Relaxed crystal structures

BeTiN2 (Pnma), relaxed in r2SCAN:
{"group": "Pbnm", "cell": {"a": 4.782, "b": 10.297, "c": 2.903}, "sites": [["Ti", "4c", -0.0734, 0.8477, 0.25], ["Be", "4c", 0.6297, 0.0548, 0.25], ["N", "4c", 0.8022, 0.1975, 0.25], ["N", "4c", 0.2695, 0.0361, 0.25]]}

Th2TiN4 (Cmce), relaxed in r2SCAN:
{"group": "Cmce", "cell": {"a": 5.552, "b": 12.43, "c": 5.642}, "sites": [["Th", "8f", 0, 0.141, 0.4872], ["Ti", "4a", 0, 0, 0], ["N", "8e", 0.25, 0.4837, 0.25], ["N", "8f", 0, 0.1746, 0.0609]]}

Ca5Ti2N6 (C2/m), relaxed in r2SCAN:
{"group": "C2/m", "cell": {"a": 6.492, "b": 10.491, "c": 6.026, "beta": 94.65}, "sites": [["Ti", "4i", 0.1821, 0, 0.1281], ["N", "4i", 0.8958, 0, 0.1936], ["N", "8j", 0.2964, 0.1513, 0.2625], ["Ca", "4g", 0, 0.2619, 0], ["Ca", "4h", 0, 0.1721, 0.5], ["Ca", "2d", 0.5, 0, 0.5]]}

Li2TiN2 (I41/acd), relaxed in r2SCAN:
{"group": "I4_1/acd", "origin": 2, "cell": {"a": 9.602, "c": 18.747}, "sites": [["Ti", "32g", 0.0969, 0.1225, 0.3161], ["N", "16e", 0.1927, 0, 0.25], ["N", "16d", 0, 0.25, 0.2535], ["N", "32g", 0.2312, 0.2248, 0.373], ["Li", "32g", 0.3694, 0.092, 0.3041], ["Li", "32g", 0.3529, 0.3404, 0.3144]]}
